Relaxed structures from a DFT study of S on Si's site at the coherent twin boundary on (111) in SiC (F-43m)

They can include metastable forms and reference structures, such as a clean host or a free molecule. Learned potentials proposed many of the starting structures, and made any amorphous part.

A guest at one site (C168SSi167), relaxed in r2SCAN:
336
Lattice="9.2414 -5.3355 0 0 10.671 0 0 0 35.2273" pbc="T T T"
C 4.623 -2.669 1.876
C 7.697 -2.665 1.859
C 3.092 -0.007 1.854
C 6.163 -0.001 1.876
C 1.541 2.681 1.854
C 4.626 2.67 1.859
C 7.7 2.666 1.876
C 0 5.338 1.876
C 3.081 5.338 1.876
C 6.159 5.334 1.876
C 9.23 5.329 1.854
C 1.541 7.998 1.859
Si 1.541 -0.885 2.45
Si 0.004 1.776 2.45
Si 3.077 1.776 2.45
Si 6.165 -3.559 2.5
Si 4.625 -0.892 2.498
Si 7.705 -0.892 2.5
Si 6.158 1.777 2.5
Si 4.618 4.444 2.5
Si 7.697 4.444 2.498
Si 1.541 4.451 2.498
Si 0.001 7.118 2.5
Si 3.081 7.118 2.5
C 9.222 -3.546 4.349
C 3.1 1.79 4.349
C 1.541 9.759 4.349
C 6.175 -3.559 4.392
C 4.62 -0.889 4.395
C 7.71 -0.9 4.392
C 6.147 1.776 4.392
C 1.541 4.446 4.395
C 4.612 4.435 4.392
C 7.702 4.446 4.395
C 0.005 7.127 4.392
C 3.076 7.127 4.392
S 1.541 0.889 4.486
Si 6.168 -1.782 5.033
Si 7.701 0.889 5.028
Si 6.155 3.553 5.033
Si 1.541 6.232 5.033
Si 4.621 6.225 5.028
Si 3.1 -1.776 5.055
Si 4.628 0.871 5.055
Si 0.012 3.572 5.055
Si 3.069 3.572 5.055
Si 9.223 3.56 5.055
Si 7.695 6.207 5.055
C 7.706 -4.449 6.922
C 3.081 -1.773 6.922
C 6.163 -1.78 6.915
C 4.616 0.886 6.922
C 7.702 0.889 6.912
C 0.005 3.554 6.922
C 3.076 3.554 6.922
C 6.159 3.556 6.915
C 1.541 6.227 6.915
C 4.621 6.225 6.912
C 0 8.898 6.922
C 1.541 0.889 7.034
Si 4.621 -2.666 7.554
Si 7.706 -2.671 7.554
Si 0.031 0.018 7.562
Si 3.05 0.018 7.562
Si 6.159 -0.001 7.554
Si 1.541 2.632 7.562
Si 4.617 2.665 7.554
Si 7.702 2.67 7.554
Si 0.002 5.334 7.554
Si 3.079 5.334 7.554
Si 6.164 5.334 7.554
Si 1.541 8.009 7.554
C 4.624 -2.67 9.443
C 7.704 -2.669 9.444
C 6.165 -0.001 9.443
C 4.619 2.666 9.444
C 7.699 2.665 9.443
C 0 5.339 9.443
C 3.082 5.339 9.443
C 6.158 5.334 9.443
C 1.541 8.006 9.444
C 3.096 -0.008 9.462
C 1.541 2.684 9.462
C 9.228 5.327 9.462
Si 3.085 -1.777 10.075
Si 6.164 -1.78 10.069
Si 1.541 0.889 10.058
Si 4.622 0.885 10.075
Si 7.702 0.889 10.07
Si 0.004 3.56 10.075
Si 3.078 3.56 10.075
Si 6.159 3.555 10.069
Si 9.238 3.559 10.075
Si 1.541 6.228 10.069
Si 4.621 6.225 10.07
Si 7.701 6.22 10.075
C 7.699 -4.444 11.96
C 6.161 -1.778 11.956
C 9.239 -1.777 11.96
C 1.541 0.889 11.955
C 4.625 0.891 11.96
C 7.702 0.889 11.956
C 3.084 3.559 11.96
C 6.163 3.557 11.956
C 1.541 6.224 11.956
C 4.622 6.225 11.956
C 0.001 8.889 11.96
C 3.081 8.889 11.96
Si 6.161 -3.556 12.585
Si 1.541 -0.888 12.583
Si 4.621 -0.889 12.584
Si 7.701 -0.889 12.585
Si 0.002 1.778 12.583
Si 3.08 1.778 12.583
Si 6.163 1.779 12.585
Si 1.541 4.445 12.584
Si 4.623 4.446 12.585
Si 7.703 4.447 12.584
Si 0.001 7.113 12.585
Si 3.081 7.113 12.585
C 6.161 -3.556 14.471
C 1.541 -0.89 14.471
C 4.622 -0.889 14.471
C 7.701 -0.889 14.471
C 0.001 1.779 14.471
C 3.082 1.779 14.471
C 6.163 1.779 14.471
C 1.541 4.446 14.471
C 4.623 4.447 14.471
C 7.702 4.446 14.471
C 0.001 7.113 14.471
C 3.081 7.113 14.471
Si 4.621 -2.668 15.097
Si 7.702 -2.668 15.096
Si 0.002 0 15.096
Si 3.081 0 15.096
Si 6.162 0 15.097
Si 1.541 2.667 15.096
Si 4.622 2.668 15.096
Si 7.703 2.668 15.097
Si 0.001 5.335 15.097
Si 3.082 5.335 15.097
Si 6.162 5.336 15.097
Si 1.541 8.003 15.096
C 4.622 -2.668 16.984
C 7.702 -2.668 16.984
C 0.001 0 16.984
C 3.082 0 16.984
C 6.162 0 16.984
C 1.542 2.668 16.984
C 4.622 2.668 16.984
C 7.703 2.668 16.984
C 0.001 5.335 16.984
C 3.082 5.335 16.984
C 6.162 5.336 16.984
C 1.542 8.003 16.984
Si 7.703 -4.446 17.609
Si 3.082 -1.779 17.609
Si 6.162 -1.779 17.609
Si 1.542 0.889 17.609
Si 4.622 0.889 17.609
Si 7.702 0.889 17.61
Si 0.001 3.557 17.609
Si 3.082 3.557 17.609
Si 6.162 3.557 17.609
Si 1.542 6.224 17.609
Si 4.622 6.225 17.61
Si 0.001 8.892 17.609
C 7.703 -4.446 19.497
C 3.082 -1.779 19.497
C 6.162 -1.779 19.497
C 1.542 0.889 19.497
C 4.622 0.889 19.497
C 7.703 0.889 19.497
C 0.001 3.557 19.497
C 3.082 3.557 19.497
C 6.162 3.557 19.497
C 1.542 6.225 19.497
C 4.622 6.225 19.497
C 0.002 8.892 19.497
Si 6.162 -3.557 20.122
Si 1.542 -0.889 20.122
Si 4.622 -0.889 20.122
Si 7.703 -0.889 20.122
Si 0.002 1.778 20.122
Si 3.082 1.778 20.122
Si 6.162 1.778 20.122
Si 1.542 4.446 20.122
Si 4.622 4.446 20.122
Si 7.703 4.446 20.122
Si 0.002 7.114 20.122
Si 3.082 7.114 20.122
C 6.162 -3.557 22.01
C 1.542 -0.889 22.01
C 4.622 -0.889 22.009
C 7.703 -0.889 22.01
C 0.002 1.778 22.01
C 3.082 1.778 22.01
C 6.162 1.778 22.01
C 1.542 4.446 22.009
C 4.622 4.446 22.01
C 7.703 4.446 22.009
C 0.002 7.114 22.01
C 3.082 7.114 22.01
Si 4.622 -2.668 22.635
Si 7.703 -2.668 22.635
Si 0.002 0 22.635
Si 3.082 0 22.635
Si 6.162 0 22.635
Si 1.542 2.668 22.635
Si 4.622 2.668 22.635
Si 7.703 2.668 22.635
Si 0.002 5.335 22.635
Si 3.082 5.335 22.635
Si 6.162 5.335 22.635
Si 1.542 8.003 22.635
C 4.622 -2.668 24.521
C 7.703 -2.668 24.521
C 0.001 0 24.521
C 3.082 0 24.521
C 6.162 0 24.521
C 1.542 2.668 24.521
C 4.622 2.668 24.521
C 7.703 2.668 24.521
C 0.001 5.335 24.521
C 3.082 5.335 24.521
C 6.162 5.335 24.521
C 1.542 8.003 24.521
Si 7.703 -4.446 25.152
Si 3.082 -1.779 25.152
Si 6.162 -1.779 25.152
Si 1.542 0.889 25.151
Si 4.622 0.889 25.152
Si 7.703 0.889 25.152
Si 0.001 3.557 25.152
Si 3.082 3.557 25.152
Si 6.162 3.557 25.152
Si 1.542 6.225 25.152
Si 4.622 6.225 25.152
Si 0.001 8.892 25.152
C 7.702 -4.446 27.044
C 3.081 -1.779 27.044
C 6.162 -1.779 27.044
C 1.541 0.889 27.044
C 4.622 0.889 27.044
C 7.702 0.889 27.044
C 0.001 3.557 27.044
C 3.082 3.557 27.044
C 6.162 3.557 27.044
C 1.541 6.224 27.044
C 4.622 6.225 27.044
C 0.001 8.892 27.044
Si 4.622 -2.668 27.667
Si 7.702 -2.668 27.668
Si 0.001 0 27.667
Si 3.081 0 27.667
Si 6.162 0 27.667
Si 1.541 2.667 27.667
Si 4.622 2.668 27.668
Si 7.702 2.668 27.667
Si 0.001 5.335 27.667
Si 3.082 5.335 27.667
Si 6.162 5.336 27.667
Si 1.541 8.003 27.668
C 4.621 -2.668 29.554
C 7.702 -2.668 29.555
C 0.001 0 29.554
C 3.081 0 29.554
C 6.162 0 29.554
C 1.541 2.667 29.554
C 4.622 2.668 29.555
C 7.702 2.668 29.554
C 0.001 5.335 29.554
C 3.081 5.335 29.554
C 6.162 5.336 29.554
C 1.541 8.003 29.555
Si 6.161 -3.557 30.18
Si 1.541 -0.89 30.18
Si 4.621 -0.889 30.18
Si 7.701 -0.889 30.18
Si 0.001 1.778 30.18
Si 3.081 1.778 30.18
Si 6.162 1.779 30.18
Si 1.541 4.446 30.18
Si 4.622 4.447 30.18
Si 7.702 4.446 30.18
Si 0.001 7.113 30.18
Si 3.081 7.113 30.18
C 6.16 -3.556 32.068
C 1.541 -0.89 32.067
C 4.62 -0.889 32.066
C 7.7 -0.889 32.068
C 0 1.779 32.067
C 3.082 1.779 32.067
C 6.163 1.779 32.068
C 1.541 4.445 32.066
C 4.623 4.447 32.068
C 7.703 4.447 32.066
C 0.001 7.112 32.068
C 3.081 7.112 32.068
Si 7.7 -4.446 32.692
Si 6.16 -1.777 32.693
Si 1.541 0.889 32.692
Si 4.623 0.89 32.692
Si 7.702 0.889 32.696
Si -0.001 3.558 32.692
Si 3.082 3.558 32.692
Si 6.163 3.558 32.693
Si 1.541 6.222 32.693
Si 4.621 6.225 32.696
Si 0 8.891 32.692
Si 3.081 8.891 32.692
C 7.699 -4.445 34.578
C 6.158 -1.776 34.58
C 9.239 -1.777 34.578
C 1.541 0.889 34.58
C 4.624 0.891 34.578
C 7.702 0.889 34.586
C 3.084 3.559 34.578
C 6.165 3.559 34.58
C 1.541 6.22 34.58
C 4.621 6.225 34.586
C 0 8.889 34.578
C 3.081 8.889 34.578
Si 4.621 -2.668 35.212
Si 7.697 -2.665 35.201
Si 3.086 -0.003 35.197
Si 6.161 0 35.212
Si 1.541 2.674 35.197
Si 4.626 2.67 35.201
Si 7.702 2.668 35.212
Si 0.001 5.335 35.212
Si 3.081 5.335 35.212
Si 6.162 5.335 35.212
Si 9.236 5.332 35.197
Si 1.541 7.998 35.201

A guest at one site (C168SSi167), relaxed in r2SCAN:
336
Lattice="9.2414 -5.3355 0 0 10.671 0 0 0 35.2273" pbc="T T T"
C 4.621 -2.668 1.876
C 7.702 -2.668 1.876
C 0.001 0 1.876
C 3.081 0 1.876
C 6.161 0 1.876
C 1.541 2.668 1.876
C 4.621 2.668 1.876
C 7.702 2.668 1.876
C 0 5.335 1.876
C 3.081 5.335 1.876
C 6.162 5.335 1.876
C 1.541 8.003 1.876
Si 6.161 -3.557 2.501
Si 1.541 -0.89 2.501
Si 4.621 -0.89 2.501
Si 7.701 -0.889 2.501
Si 0 1.778 2.501
Si 3.081 1.778 2.501
Si 6.162 1.778 2.501
Si 1.54 4.446 2.501
Si 4.622 4.446 2.501
Si 7.702 4.446 2.501
Si 0.001 7.114 2.501
Si 3.081 7.113 2.501
C 6.161 -3.557 4.388
C 1.541 -0.89 4.389
C 4.621 -0.89 4.389
C 7.7 -0.889 4.388
C 0 1.779 4.389
C 3.081 1.778 4.389
C 6.162 1.779 4.389
C 1.54 4.446 4.389
C 4.622 4.446 4.389
C 7.703 4.447 4.388
C 0.001 7.114 4.388
C 3.081 7.112 4.388
Si 7.701 -4.446 5.014
Si 6.161 -1.78 5.014
Si 9.24 -1.777 5.013
Si 1.54 0.889 5.012
Si 4.622 0.889 5.013
Si 7.702 0.89 5.014
Si 3.081 3.558 5.013
Si 6.164 3.558 5.013
Si 1.54 6.225 5.014
Si 4.622 6.225 5.014
Si 0.001 8.891 5.014
Si 3.081 8.89 5.013
C 7.7 -4.445 6.902
C 6.161 -1.781 6.902
C 9.238 -1.776 6.898
C 1.539 0.888 6.899
C 4.623 0.888 6.899
C 7.703 0.89 6.902
C 3.081 3.559 6.899
C 6.165 3.559 6.898
C 1.539 6.225 6.902
C 4.623 6.225 6.902
C 0.001 8.89 6.902
C 3.081 8.888 6.898
Si 4.621 -2.669 7.536
Si 7.701 -2.668 7.536
Si 3.081 -0.007 7.522
Si 6.166 -0.003 7.528
Si 1.535 2.671 7.522
Si 4.627 2.671 7.522
Si 7.702 2.668 7.536
Si 0 5.336 7.536
Si 3.081 5.341 7.528
Si 6.162 5.336 7.536
Si 9.237 5.333 7.528
Si 1.541 8.002 7.536
C 7.7 -2.667 9.433
C 3.081 -0.014 9.411
C 6.167 -0.003 9.416
C 9.24 0.001 9.433
C 1.529 2.674 9.411
C 4.633 2.674 9.411
C 7.704 2.669 9.433
C 3.081 5.342 9.416
C 6.163 5.337 9.433
C 9.237 5.332 9.416
C 1.541 8.001 9.433
C 4.621 8.001 9.433
Si 1.545 0.891 10.005
Si 4.617 0.891 10.005
Si 3.081 3.553 10.005
Si 7.706 -4.445 10.056
Si 6.158 -1.776 10.056
Si 9.239 -1.777 10.055
Si 7.698 0.891 10.056
Si 6.165 3.559 10.055
Si 1.541 6.22 10.056
Si 4.621 6.22 10.056
Si 0.004 8.895 10.056
Si 3.081 8.889 10.055
C 7.715 -4.444 11.947
C 6.153 -1.768 11.947
C 1.522 0.878 11.904
C 4.64 0.878 11.904
C 7.688 0.891 11.947
C 3.081 3.578 11.904
C 1.546 6.212 11.947
C 4.616 6.212 11.947
C 0.009 8.903 11.947
C 3.081 -1.778 11.95
S 3.081 1.778 12.043
C 0.001 3.556 11.95
C 6.161 3.556 11.95
Si 6.162 -3.557 12.585
Si 9.235 -3.54 12.611
Si 4.609 -0.904 12.611
Si 7.695 -0.886 12.589
Si 6.168 1.796 12.611
Si 1.523 4.443 12.611
Si 4.639 4.443 12.611
Si 7.708 4.45 12.589
Si 0.001 7.114 12.585
Si 3.081 7.107 12.589
Si 1.553 9.767 12.611
C 6.161 -3.557 14.469
C 1.546 -0.887 14.478
C 4.616 -0.887 14.478
C 7.699 -0.888 14.471
C 0.005 1.782 14.478
C 6.156 1.782 14.478
C 1.54 4.44 14.478
C 4.622 4.44 14.478
C 7.704 4.447 14.471
C 0 7.114 14.469
C 3.081 7.111 14.471
C 3.081 1.778 14.587
Si 4.618 -2.666 15.106
Si 7.704 -2.666 15.106
Si 0.006 0.003 15.103
Si 3.081 0.036 15.114
Si 6.156 0.003 15.103
Si 1.572 2.649 15.114
Si 4.589 2.649 15.114
Si 7.699 2.669 15.106
Si 0 5.332 15.106
Si 3.081 5.329 15.103
Si 6.161 5.332 15.106
Si 1.543 8.005 15.106
C 7.699 -2.666 16.99
C 0.003 0.001 16.989
C 3.081 -0.016 17.01
C 6.159 0.001 16.989
C 9.239 0.001 16.99
C 1.527 2.675 17.01
C 4.635 2.675 17.01
C 7.704 2.67 16.99
C 3.081 5.333 16.989
C 6.164 5.336 16.99
C 1.541 8 16.99
C 4.621 8 16.99
Si 7.704 -4.445 17.617
Si 6.159 -1.778 17.617
Si 9.24 -1.777 17.625
Si 1.546 0.892 17.622
Si 4.616 0.892 17.622
Si 7.7 0.89 17.617
Si 3.081 3.551 17.622
Si 6.163 3.558 17.625
Si 1.541 6.222 17.617
Si 4.621 6.222 17.617
Si 0.003 8.893 17.617
Si 3.081 8.89 17.625
C 7.703 -4.445 19.504
C 6.16 -1.778 19.504
C 9.236 -1.776 19.512
C 1.54 0.889 19.51
C 4.622 0.889 19.51
C 7.7 0.89 19.504
C 3.081 3.557 19.51
C 6.167 3.56 19.512
C 1.54 6.223 19.504
C 4.621 6.223 19.504
C 0.002 8.893 19.504
C 3.081 8.886 19.512
Si 6.161 -3.557 20.13
Si 1.542 -0.89 20.133
Si 4.62 -0.89 20.133
Si 7.699 -0.888 20.134
Si 0.001 1.78 20.133
Si 3.081 1.778 20.133
Si 6.161 1.78 20.133
Si 1.539 4.445 20.133
Si 4.622 4.445 20.133
Si 7.705 4.448 20.134
Si 0.001 7.114 20.13
Si 3.081 7.111 20.134
C 6.161 -3.557 22.018
C 1.541 -0.89 22.021
C 4.621 -0.89 22.021
C 7.7 -0.888 22.021
C 0 1.779 22.021
C 3.081 1.778 22.021
C 6.162 1.779 22.021
C 1.54 4.446 22.021
C 4.622 4.446 22.021
C 7.704 4.447 22.021
C 0.001 7.114 22.018
C 3.081 7.111 22.021
Si 4.621 -2.669 22.645
Si 7.701 -2.667 22.645
Si 0.002 0 22.646
Si 3.081 0 22.645
Si 6.16 0 22.646
Si 1.541 2.668 22.645
Si 4.621 2.668 22.645
Si 7.702 2.668 22.645
Si 0 5.335 22.645
Si 3.081 5.334 22.646
Si 6.162 5.335 22.645
Si 1.541 8.002 22.645
C 4.621 -2.668 24.531
C 7.701 -2.668 24.531
C 0.001 0 24.532
C 3.081 0 24.532
C 6.161 0 24.532
C 1.541 2.668 24.532
C 4.621 2.668 24.532
C 7.702 2.668 24.531
C 0 5.335 24.531
C 3.081 5.335 24.532
C 6.162 5.335 24.531
C 1.541 8.003 24.531
Si 7.702 -4.446 25.162
Si 3.081 -1.779 25.162
Si 6.161 -1.779 25.162
Si 1.541 0.889 25.162
Si 4.621 0.889 25.162
Si 7.702 0.889 25.162
Si 0 3.557 25.162
Si 3.081 3.557 25.162
Si 6.162 3.557 25.162
Si 1.541 6.224 25.162
Si 4.621 6.224 25.162
Si 0.001 8.892 25.162
C 7.702 -4.446 27.054
C 3.081 -1.779 27.054
C 6.161 -1.779 27.054
C 1.541 0.889 27.055
C 4.621 0.889 27.055
C 7.702 0.889 27.054
C 0 3.557 27.054
C 3.081 3.557 27.055
C 6.162 3.557 27.054
C 1.541 6.224 27.054
C 4.621 6.224 27.054
C 0.001 8.892 27.054
Si 4.621 -2.668 27.678
Si 7.702 -2.668 27.678
Si 0.001 0 27.678
Si 3.081 0 27.678
Si 6.161 0 27.678
Si 1.541 2.667 27.678
Si 4.621 2.667 27.678
Si 7.702 2.668 27.678
Si 0.001 5.335 27.678
Si 3.081 5.335 27.678
Si 6.162 5.335 27.678
Si 1.541 8.003 27.678
C 4.621 -2.668 29.565
C 7.702 -2.668 29.565
C 0.001 0 29.565
C 3.081 0 29.565
C 6.161 0 29.565
C 1.541 2.667 29.565
C 4.621 2.667 29.565
C 7.702 2.667 29.565
C 0.001 5.335 29.565
C 3.081 5.335 29.565
C 6.162 5.335 29.565
C 1.541 8.003 29.565
Si 6.161 -3.557 30.19
Si 1.541 -0.89 30.19
Si 4.621 -0.89 30.19
Si 7.702 -0.89 30.19
Si 0.001 1.778 30.19
Si 3.081 1.778 30.19
Si 6.162 1.778 30.19
Si 1.541 4.446 30.19
Si 4.621 4.446 30.19
Si 7.702 4.446 30.19
Si 0.001 7.114 30.19
Si 3.081 7.114 30.19
C 6.161 -3.557 32.078
C 1.541 -0.89 32.078
C 4.621 -0.89 32.078
C 7.702 -0.89 32.078
C 0.001 1.778 32.078
C 3.081 1.778 32.077
C 6.161 1.778 32.078
C 1.541 4.446 32.078
C 4.621 4.446 32.078
C 7.702 4.446 32.078
C 0.001 7.114 32.078
C 3.081 7.114 32.078
Si 7.702 -4.447 32.703
Si 3.081 -1.779 32.703
Si 6.161 -1.779 32.703
Si 1.541 0.889 32.703
Si 4.621 0.889 32.703
Si 7.702 0.889 32.703
Si 0.001 3.557 32.703
Si 3.081 3.557 32.703
Si 6.161 3.557 32.703
Si 1.541 6.224 32.703
Si 4.621 6.224 32.703
Si 0.001 8.892 32.703
C 7.702 -4.446 34.59
C 3.081 -1.779 34.59
C 6.161 -1.779 34.59
C 1.541 0.889 34.59
C 4.621 0.889 34.59
C 7.702 0.889 34.59
C 0.001 3.557 34.59
C 3.081 3.557 34.59
C 6.161 3.557 34.59
C 1.541 6.224 34.59
C 4.621 6.224 34.59
C 0.001 8.892 34.59
Si 4.621 -2.668 35.216
Si 7.702 -2.668 35.216
Si 0.001 0 35.216
Si 3.081 0 35.216
Si 6.161 0 35.216
Si 1.541 2.668 35.216
Si 4.621 2.668 35.216
Si 7.702 2.668 35.216
Si 0 5.335 35.216
Si 3.081 5.335 35.216
Si 6.162 5.335 35.216
Si 1.541 8.003 35.216
